Relaxed structures from a DFT study of an interstitial O2 molecule in amorphous In-Zn oxide (In:Zn = 1:1)

They can include metastable forms and reference structures, such as a clean host or a free molecule. Learned potentials proposed many of the starting structures, and made any amorphous part.

A periodic cell (In36O90Zn36), relaxed in r2SCAN:
162
Lattice="12.7836 0 0 0 12.7836 0 0 0 12.7836" pbc="T T T"
Zn 4.912 5.068 0.122
O 2.109 3.807 0.247
Zn 8.691 0.506 0.349
O 8.105 5.085 0.348
In 4.463 12.112 0.392
O 10.733 0.916 0.546
Zn 1.02 2.262 0.518
In 10.309 5.456 0.468
O 5.423 6.971 0.491
In 7.597 7.16 0.612
O 9.687 7.554 0.591
Zn 5.413 9.04 0.613
Zn 5.466 2.365 0.651
Zn 1.636 10.324 0.758
O 2.419 6.684 0.982
O 12.092 6.301 1.106
O 10.716 10.357 1.128
In 11.624 8.37 1.25
Zn 10.75 2.694 1.323
In 1.063 5.137 1.532
In 8.609 10.474 1.537
In 11.995 12.302 1.529
O 7.155 9.009 1.621
O 7.11 2.216 1.73
O 12.522 3.39 1.685
O 2.844 11.574 1.687
O 3.946 9.042 1.808
O 0.808 0.904 1.977
O 5.233 4.491 2.006
O 8.578 12.505 2.024
O 4.078 1.623 2.05
O 0.655 9.273 2.136
O 5.741 11.753 2.057
O 9.847 4.168 2.227
In 7.578 4.197 2.26
Zn 5.22 6.48 2.473
In 2.38 7.959 2.708
O 7.233 6.478 2.822
In 2.578 0.423 3.047
In 6.108 0.782 3.105
O 1.975 3.92 3.194
In 4.34 10.57 3.163
In 3.951 3.36 3.322
O 0.941 6.493 3.403
In 0.248 2.46 3.521
O 11.587 11.731 3.471
Zn 7.18 8.42 3.558
O 11.103 8.402 3.559
Zn 12.359 9.97 3.701
O 8.704 10.256 3.745
In 9.551 12.395 3.797
O 10.95 1.774 3.903
O 3.98 6.869 3.887
O 8.14 3.988 4.261
O 4.11 12.387 4.254
O 5.373 2.333 4.399
In 10.201 3.759 4.355
In 11.857 6.668 4.388
O 2.907 9.364 4.366
O 5.746 9.503 4.411
O 7.442 12.779 4.562
O 1.492 1.27 4.718
O 12.409 4.168 4.835
Zn 7.997 5.994 4.781
Zn 7.073 10.856 4.821
Zn 9.723 8.982 4.85
In 1.528 5.197 4.964
O 10.093 5.84 5.109
Zn 6.691 3.32 5.334
Zn 4.389 8.399 5.308
Zn 4.428 5.784 5.432
O 8.069 7.926 5.354
O 6.248 5.268 5.512
O 3.257 4.284 5.569
Zn 1.916 10.357 5.59
O 0.004 9.975 5.651
Zn 11.047 1.165 5.801
O 9.851 12.395 5.834
Zn 4.197 0.01 6.117
O 0.297 6.65 6.113
O 10.409 2.913 6.419
Zn 11.304 11.118 6.378
O 2.435 11.862 6.604
In 7.893 0.133 6.695
O 7.306 2.247 6.815
O 10.199 9.511 6.775
O 7.404 10.788 6.752
In 1.387 0.902 6.855
Zn 12.102 3.807 6.853
O 4.755 7.215 6.905
Zn 0.425 8.448 6.877
O 12.166 0.104 7.047
Zn 9.949 6.017 7.079
O 5.788 0.01 7.189
O 3.51 1.566 7.346
In 8.069 8.922 7.302
O 8.326 4.973 7.391
O 2.282 9.002 7.398
O 0.91 2.927 7.476
In 2.946 3.661 7.631
In 6.328 5.627 7.551
Zn 5.571 1.948 7.672
In 8.908 2.999 7.912
O 2.298 5.675 7.899
O 5.047 4.015 8.041
O 11.387 5.129 8.151
Zn 2.358 10.818 8.227
O 9.212 0.881 8.292
O 9.16 7.381 8.291
Zn 6.027 11.159 8.322
In 3.267 7.464 8.44
Zn 11.208 0.622 8.643
Zn 10.584 8.732 8.628
O 12.404 8.101 8.693
In 0.433 6.05 8.774
O 6.744 9.287 8.967
O 4.132 11.377 9.011
O 1.474 0.627 9.118
In 3.555 0.784 9.542
O 5.426 1.769 9.64
O 11.452 2.294 9.61
Zn 0.717 2.485 9.619
O 6.539 5.931 9.592
Zn 8.54 5.926 9.578
O 2.923 3.039 9.803
O 8.852 3.891 9.814
O 1.233 10.651 9.788
O 7.255 11.949 9.818
Zn 8.981 0.088 10.067
In 4.963 3.868 10.143
Zn 6.157 7.744 10.125
In 11.016 4.286 10.216
O 0.377 4.495 10.249
O 1.742 7.153 10.166
O 4.25 8.21 10.204
O 9.758 9.585 10.217
In 0.599 8.848 10.544
O 10.907 12.468 10.474
Zn 6.482 0.641 10.818
In 7.609 10.13 10.829
In 3.718 10.292 10.753
O 10.07 6.064 10.942
In 1.007 12.407 10.977
Zn 2.1 4.259 11.202
O 3.832 5.333 11.286
Zn 9.888 7.935 11.351
O 3.1 12.313 11.405
O 8.29 1.371 11.488
Zn 11.282 1.492 11.492
O 7.578 8.106 11.472
O 0.48 1.563 11.586
In 8.169 3.454 11.742
In 10.807 10.742 11.758
O 6.027 3.668 11.939
In 3.113 7.251 11.892
O 11.801 8.774 11.856
O 2.299 9.265 12.009
O 5.403 10.405 12.024
O 10.378 3.522 12.197
O 5.445 0.84 12.341
O 8.698 11.228 12.284
O 0.107 11.404 12.601
